Relaxed surfaces of W6Cl7OBr3 (R32)

Miller indices refer to the conventional cell with roughly a = 9.9 Å, c = 30.8 Å. A slab's termination, or an adsorbate's site, needn't be the most stable one. Unless it was free, the lattice is the bulk crystal's, which may come from another functional.

A (01-18) slab (18 Br, 42 Cl, 6 O and 36 W atoms), relaxed in r2SCAN+rVV10 with the first 38 atoms held:
102
Lattice="9.4603 0 0 0 24.3632 0 0 0 25.0838" pbc="T T F"
Cl 5.769 10.379 10.445
W 0.936 15.181 10.391
Cl 1.039 1.613 11.014
Cl 8.398 13.793 10.996
W 3.823 8.948 11.061
W 5.667 21.175 11.067
O 0 4.724 11.237
W 6.166 8.126 11.466
W 3.247 20.325 11.487
Br 3.523 4.198 11.617
Br 5.91 16.336 11.638
Cl 0 17.113 11.657
Cl 1.881 7.566 11.833
Cl 7.586 19.776 11.837
W 4.201 6.717 12.162
W 5.277 18.87 12.204
Cl 2.937 10.882 12.433
Br 7.144 2.323 12.542
Br 2.371 14.504 12.542
Cl 6.541 23.056 12.455
Cl 6.541 5.953 12.629
Cl 2.937 18.127 12.651
W 5.277 10.138 12.879
W 4.201 22.291 12.922
Cl 7.586 9.232 13.247
Cl 1.881 21.442 13.251
Cl 0 11.896 13.427
Br 5.91 12.672 13.446
Br 3.523 0.448 13.467
W 3.247 8.684 13.597
W 6.166 20.882 13.618
O 0 24.284 13.847
W 5.667 7.834 14.017
W 3.823 20.061 14.023
Cl 1.039 3.032 14.07
Cl 8.398 15.215 14.088
Cl 5.769 18.63 14.639
W 0.936 13.828 14.693
Br 0.042 14.379 5.997
O 7.273 12.248 6.729
Cl 4.095 22.318 6.747
Cl 4.737 24.135 7.235
W 8.611 16.35 7.467
Br 0.993 24.18 7.521
W 0.809 4.36 7.633
W 1.437 15.532 7.866
W 8.01 3.565 7.991
Cl 8.132 11.815 8.015
Cl 2.862 2.875 8.178
Cl 6.541 14.911 8.282
W 0.448 2.044 8.491
W 8.907 14.029 8.584
Cl 7.689 18.216 8.769
Cl 7.519 1.252 8.981
Br 2.522 9.683 8.985
Cl 1.82 6.181 9.08
Cl 1.763 13.212 9.112
Br 7.066 21.927 9.08
W 0.569 17.462 9.176
W 8.863 5.517 9.452
Br 8.058 7.908 9.46
Cl 2.862 16.536 9.597
Br 1.255 19.947 9.644
Cl 6.566 4.564 9.837
Cl 4.727 19.251 9.778
W 1.461 3.907 10.048
W 7.973 16.048 9.97
O 4.73 7.264 10.231
W 8.502 3.08 10.441
Cl 3.655 22.557 10.441
W 8.502 1.565 14.643
Cl 3.655 6.452 14.643
O 4.73 21.744 14.853
W 1.461 0.738 15.036
W 7.973 12.961 15.114
Cl 6.566 0.082 15.247
Cl 4.727 9.758 15.306
Br 1.255 9.062 15.44
Cl 2.862 12.473 15.487
Br 8.058 21.101 15.624
W 8.863 23.491 15.632
W 0.569 11.547 15.908
Br 7.066 7.081 16.003
Cl 1.763 15.797 15.971
Cl 1.82 22.827 16.003
Cl 7.519 3.393 16.103
Br 2.522 19.325 16.099
Cl 7.689 10.792 16.315
W 8.907 14.979 16.499
W 0.448 2.601 16.593
Cl 6.541 14.097 16.802
Cl 2.862 1.77 16.906
W 8.01 1.08 17.093
Cl 8.132 17.193 17.069
W 1.437 13.477 17.218
W 0.809 0.285 17.451
Br 0.993 4.829 17.562
W 8.611 12.659 17.617
Cl 4.737 4.873 17.849
Cl 4.095 6.69 18.337
O 7.273 16.761 18.355
Br 0.042 14.629 19.087

A (01-15) slab (18 Br, 42 Cl, 6 O and 36 W atoms), relaxed in r2SCAN+rVV10 with the first 42 atoms held:
102
Lattice="9.4603 0 0 4.7301 17.3984 0 0 0 29.6138" pbc="T T F"
Br 8.253 9.327 11.495
Cl 5.769 11.981 11.546
Cl 6.611 5.988 11.985
O 4.73 8.892 11.976
Cl 7.667 2.62 12.089
W 3.823 10.709 12.447
W 10.896 5.516 12.46
Br 11.831 16.453 12.738
W 8.553 4.798 13.028
W 6.166 9.991 13.015
Cl 12.397 12.887 13.386
O 9.46 6.615 13.5
Cl 11.341 9.519 13.49
Cl 1.039 3.526 13.929
Br 3.523 6.179 13.98
W 4.201 8.757 13.989
W 5.277 12.253 13.977
Br 5.91 14.849 14.004
Cl 3.668 0.072 14.102
Cl 9.46 14.086 14.147
Cl 7.586 11.443 14.526
Cl 6.541 8.107 14.605
W 3.247 10.98 14.983
W 10.397 16.239 14.982
Br 7.144 4.538 15.276
W 5.667 10.236 15.57
W 7.977 15.496 15.57
Cl 6.541 0.97 15.948
Cl 12.316 15.032 16.027
Cl 4.73 12.39 16.406
Cl 3.668 9.005 16.451
Br 10.64 11.626 16.549
W 4.201 0.32 16.564
Br 3.523 2.898 16.572
Cl 10.499 5.551 16.623
W 10.007 14.223 16.575
O 9.46 2.462 17.053
Cl 6.611 16.956 17.063
Cl 7.667 13.588 17.167
W 8.553 4.279 17.524
W 10.896 16.485 17.538
Br 7.101 10.023 17.815
Cl 12.392 11.673 6.607
W 8.828 17.083 7.295
Br 2.295 5.721 7.785
O 12.673 14.919 7.931
W 10.949 16.183 8.046
Cl 3.192 1.968 8.176
Cl 6.406 16.34 8.183
Br 7.221 12.973 8.539
W 12.434 12.965 8.454
W 4.889 14.062 8.479
W 5.456 1.08 8.828
Br 6.106 3.669 8.768
W 8.801 15.182 8.862
Cl 9.524 3.136 9.037
Cl 8.395 6.493 9.004
Cl 7.65 0.266 9.643
W 3.271 0.073 9.781
W 10.422 5.3 9.898
Br 12.041 10.969 10.054
Cl 10.736 14.031 10.169
W 8 4.518 10.473
W 10.311 16.533 10.546
Cl 11.258 7.433 10.925
Cl 2.877 4.067 10.965
Cl 4.737 1.343 11.331
Br 1.236 0.707 11.387
Cl 8.175 15.56 11.391
W 10.02 3.268 11.484
W 8.926 6.745 11.479
W 1.448 3.538 18.059
W 8.545 15.775 18.121
Cl 7.704 6.441 18.48
O 4.736 0.199 18.571
Cl 6.622 3.112 18.596
Cl 10.506 14.512 19.014
W 8.94 2.306 19.052
W 10.046 5.798 19.068
Cl 3.748 10.801 19.08
Br 12.963 17.175 19.099
Cl 4.72 7.67 19.178
Br 10.652 8.403 19.249
Cl 1.825 1.642 19.64
Cl 2.897 4.951 19.604
W 8.026 4.539 20.082
W 5.723 9.783 20.102
Br 7.279 15.505 20.325
W 10.432 3.751 20.591
W 3.342 9.056 20.742
Cl 7.594 8.469 21.031
Cl 12.233 13.24 21.173
Cl 6.788 11.504 21.434
Cl 8.486 2.582 21.591
Cl 9.566 5.853 21.562
Br 6.017 5.317 21.693
W 5.333 7.912 21.659
O 4.05 12.435 21.902
Cl 3.11 7.084 22.208
W 4.615 10.67 22.193
Cl 11.729 10.145 22.635
Br 5.593 9.02 23.938

A (01-15) slab (18 Br, 42 Cl, 6 O and 36 W atoms), relaxed in r2SCAN+rVV10 with the first 42 atoms held:
102
Lattice="9.4603 0 0 4.7301 17.3984 0 0 0 29.6138" pbc="T T F"
Br 8.253 9.327 11.495
Cl 5.769 11.981 11.546
Cl 6.611 5.988 11.985
O 4.73 8.892 11.976
Cl 7.667 2.62 12.089
W 3.823 10.709 12.447
W 10.896 5.516 12.46
Br 11.831 16.453 12.738
W 8.553 4.798 13.028
W 6.166 9.991 13.015
Cl 12.397 12.887 13.386
O 9.46 6.615 13.5
Cl 11.341 9.519 13.49
Cl 1.039 3.526 13.929
Br 3.523 6.179 13.98
W 4.201 8.757 13.989
W 5.277 12.253 13.977
Br 5.91 14.849 14.004
Cl 3.668 0.072 14.102
Cl 9.46 14.086 14.147
Cl 7.586 11.443 14.526
Cl 6.541 8.107 14.605
W 3.247 10.98 14.983
W 10.397 16.239 14.982
Br 7.144 4.538 15.276
W 5.667 10.236 15.57
W 7.977 15.496 15.57
Cl 6.541 0.97 15.948
Cl 12.316 15.032 16.027
Cl 4.73 12.39 16.406
Cl 3.668 9.005 16.451
Br 10.64 11.626 16.549
W 4.201 0.32 16.564
Br 3.523 2.898 16.572
Cl 10.499 5.551 16.623
W 10.007 14.223 16.575
O 9.46 2.462 17.053
Cl 6.611 16.956 17.063
Cl 7.667 13.588 17.167
W 8.553 4.279 17.524
W 10.896 16.485 17.538
Br 7.101 10.023 17.815
Cl 12.389 11.682 6.601
W 8.829 17.082 7.296
Br 2.293 5.725 7.786
O 12.674 14.92 7.931
W 10.949 16.182 8.048
Cl 3.192 1.968 8.175
Cl 6.406 16.34 8.185
Br 7.22 12.973 8.541
W 12.433 12.965 8.454
W 4.889 14.062 8.481
W 5.456 1.079 8.829
Br 6.105 3.671 8.77
W 8.801 15.182 8.865
Cl 9.524 3.138 9.037
Cl 8.393 6.495 9.005
Cl 7.65 0.266 9.643
W 3.271 0.073 9.782
W 10.421 5.301 9.898
Br 12.041 10.969 10.051
Cl 10.737 14.031 10.171
W 7.999 4.518 10.473
W 10.312 16.533 10.547
Cl 11.255 7.434 10.927
Cl 2.876 4.068 10.964
Cl 4.738 1.344 11.33
Br 1.237 0.709 11.387
Cl 8.175 15.561 11.391
W 10.02 3.268 11.483
W 8.924 6.748 11.48
W 1.447 3.539 18.06
W 8.546 15.774 18.121
Cl 7.703 6.439 18.48
O 4.737 0.199 18.571
Cl 6.622 3.111 18.594
Cl 10.507 14.513 19.012
W 8.94 2.306 19.052
W 10.045 5.798 19.069
Cl 3.743 10.805 19.094
Br 12.962 17.175 19.099
Cl 4.717 7.67 19.177
Br 10.652 8.4 19.251
Cl 1.825 1.642 19.641
Cl 2.895 4.951 19.604
W 8.025 4.537 20.082
W 5.721 9.781 20.112
Br 7.282 15.506 20.324
W 10.431 3.75 20.592
W 3.342 9.051 20.752
Cl 7.595 8.466 21.031
Cl 12.178 13.22 21.272
Cl 6.787 11.504 21.44
Cl 8.486 2.58 21.59
Cl 9.564 5.851 21.562
Br 6.014 5.305 21.689
W 5.334 7.902 21.657
O 4.062 12.436 21.916
Cl 3.11 7.075 22.211
W 4.613 10.665 22.203
Cl 11.731 10.136 22.651
Br 5.593 9.006 23.939

A (10-17) slab (18 Br, 42 Cl, 6 O and 36 W atoms), relaxed in r2SCAN+rVV10 with the first 38 atoms held:
102
Lattice="9.4603 0 0 -4.7301 21.9476 0 0 0 26.9702" pbc="T T F"
W 0.547 4.666 11.395
Cl 5.769 15.674 11.351
W -3.794 20.059 11.44
O 4.73 12.38 11.551
Br 5.91 2.049 11.79
Cl 7.667 5.454 11.757
Cl 6.541 9.65 11.822
Br -1.207 12.99 11.772
W 4.201 10.466 12.189
W 3.823 16.99 12.186
Cl 3.668 21.341 12.245
Cl 0 2.471 12.442
W -3.294 17.788 12.636
Cl 1.881 11.217 12.705
Br 2.414 14.812 12.799
Cl 1.881 18.406 12.892
W 6.166 11.835 12.962
Cl 4.73 5.204 13.155
Cl 3.668 8.282 13.352
W 3.823 12.633 13.411
W 4.201 19.157 13.408
Cl 2.937 2.221 13.84
Br 1.18 5.626 13.807
Br -1.207 16.633 13.826
Cl -2.919 19.973 13.776
O 4.73 17.243 14.047
W 5.277 3.009 14.203
W 5.667 9.564 14.157
Cl 5.769 13.949 14.246
W 3.247 10.389 14.623
Cl 7.586 3.824 14.744
Br 7.101 7.406 14.811
Cl -1.875 10.988 14.879
W 3.247 4.422 14.999
Cl 5.769 0.863 15.376
W 5.277 11.802 15.42
W 5.667 5.248 15.465
O 0 19.516 15.575
Cl 2.275 21.039 6.359
Cl -0.286 12.649 7.224
Cl -0.026 17.976 7.314
Br 3.333 5.713 7.615
W 1.136 19.759 7.725
Cl 1.765 2.436 7.784
Br -3.415 16.8 7.978
W -0.502 3.344 8.176
Br 7.284 7.615 8.484
Cl 6.63 4.074 8.643
Cl 6.697 11.201 8.803
W 1.456 4.672 8.913
Cl 4.741 19.994 9.111
W -0.867 5.487 9.334
Cl 8.372 1.106 9.369
W -0.53 12.091 9.439
W -0.981 9.719 9.622
Cl 1.858 12.811 9.698
Br 3.649 9.549 9.801
Cl 2.896 17.042 9.825
Br 1.032 20.512 9.997
W 0.93 2.414 10.136
W 1.179 10.49 10.084
Cl 1.096 6.748 10.203
W 5.278 17.804 10.169
W 7.98 3.265 10.577
Cl -1.868 18.635 10.708
Br 2.379 0.268 10.752
Cl 2.849 3.778 10.969
W 3.247 19.231 10.978
O 0.061 9.377 11.186
Cl 1.625 16.842 15.73
Cl -0.029 13.612 15.81
Br 3.359 19.98 15.839
Cl 3.015 12.661 15.868
Br 1.101 9.665 16.12
W 3.806 2.174 16.241
Cl 3.661 6.55 16.256
W -0.727 17.647 16.251
Cl 4.738 9.623 16.485
Cl -2.971 18.677 16.589
W 6.186 2.975 16.666
Cl 1.874 3.514 16.808
W -0.632 11.546 17.049
Br 2.28 0.176 17.113
W 1.274 18.88 17.128
W -0.987 19.986 17.226
W 4.204 4.35 17.437
Br 6.511 12.585 17.706
W 1.344 12.745 17.726
Cl -1.611 15.735 17.689
Cl 6.475 5.169 17.83
Br 8.2 2.006 17.863
O 4.735 2.454 18.071
Cl -1.309 9.462 18.24
Cl 0.971 21.092 18.155
O 2.275 4.343 18.287
W 0.637 16.682 18.257
W 0.819 10.638 18.715
Cl 2.721 17.817 18.844
W -1.13 18.013 18.781
Cl 3.08 11.544 19.075
Br 1.036 14.382 19.608
Cl 0.244 10.971 20.888

A (10-17) slab (18 Br, 42 Cl, 6 O and 36 W atoms), relaxed in r2SCAN+rVV10 with the first 38 atoms held:
102
Lattice="9.4603 0 0 -4.7301 21.9476 0 0 0 26.9702" pbc="T T F"
W 0.547 4.666 11.395
Cl 5.769 15.674 11.351
W -3.794 20.059 11.44
O 4.73 12.38 11.551
Br 5.91 2.049 11.79
Cl 7.667 5.454 11.757
Cl 6.541 9.65 11.822
Br -1.207 12.99 11.772
W 4.201 10.466 12.189
W 3.823 16.99 12.186
Cl 3.668 21.341 12.245
Cl 0 2.471 12.442
W -3.294 17.788 12.636
Cl 1.881 11.217 12.705
Br 2.414 14.812 12.799
Cl 1.881 18.406 12.892
W 6.166 11.835 12.962
Cl 4.73 5.204 13.155
Cl 3.668 8.282 13.352
W 3.823 12.633 13.411
W 4.201 19.157 13.408
Cl 2.937 2.221 13.84
Br 1.18 5.626 13.807
Br -1.207 16.633 13.826
Cl -2.919 19.973 13.776
O 4.73 17.243 14.047
W 5.277 3.009 14.203
W 5.667 9.564 14.157
Cl 5.769 13.949 14.246
W 3.247 10.389 14.623
Cl 7.586 3.824 14.744
Br 7.101 7.406 14.811
Cl -1.875 10.988 14.879
W 3.247 4.422 14.999
Cl 5.769 0.863 15.376
W 5.277 11.802 15.42
W 5.667 5.248 15.465
O 0 19.516 15.575
Cl 2.275 21.032 6.36
Cl -0.279 12.586 7.217
Cl -0.026 17.979 7.325
Br 3.335 5.712 7.613
W 1.139 19.761 7.735
Cl 1.763 2.433 7.784
Br -3.414 16.798 7.978
W -0.503 3.344 8.177
Br 7.319 7.634 8.454
Cl 6.63 4.081 8.644
Cl 6.693 11.189 8.832
W 1.457 4.67 8.913
Cl 4.741 19.994 9.111
W -0.864 5.487 9.333
Cl 8.37 1.106 9.369
W -0.534 12.072 9.44
W -0.991 9.697 9.668
Cl 1.843 12.793 9.708
Br 3.633 9.552 9.795
Cl 2.896 17.042 9.826
Br 1.031 20.518 10.003
W 0.928 2.414 10.137
W 1.169 10.471 10.122
Cl 1.1 6.747 10.203
W 5.278 17.804 10.169
W 7.979 3.266 10.579
Cl -1.868 18.634 10.708
Br 2.377 0.263 10.751
Cl 2.848 3.775 10.965
W 3.247 19.232 10.978
O 0.05 9.374 11.236
Cl 1.631 16.858 15.723
Cl -0.033 13.633 15.81
Br 3.376 19.983 15.845
Cl 3.013 12.662 15.865
Br 1.104 9.673 16.126
W 3.773 2.232 16.231
Cl 3.72 6.594 16.193
W -0.712 17.68 16.24
Cl 1.535 3.347 16.429
Cl 4.74 9.632 16.486
W 6.21 2.991 16.636
Cl -2.921 18.771 16.592
W -0.627 11.56 17.046
W 1.305 18.89 17.132
W -0.916 20.074 17.232
Br 2.386 0.244 17.412
W 3.996 4.488 17.565
Br 6.511 12.598 17.699
W 1.345 12.765 17.723
Cl -1.622 15.764 17.704
Br 8.154 1.929 17.791
Cl 6.376 5.191 17.896
O 4.781 2.684 18.029
Cl -1.305 9.484 18.244
Cl 1.041 21.088 18.22
W 0.637 16.696 18.258
O 2.784 4.999 18.684
W 0.819 10.661 18.72
W -1.14 18.047 18.724
Cl 2.729 17.814 18.849
Cl 3.079 11.568 19.075
Br 1.035 14.406 19.607
Cl 0.233 11.016 20.885
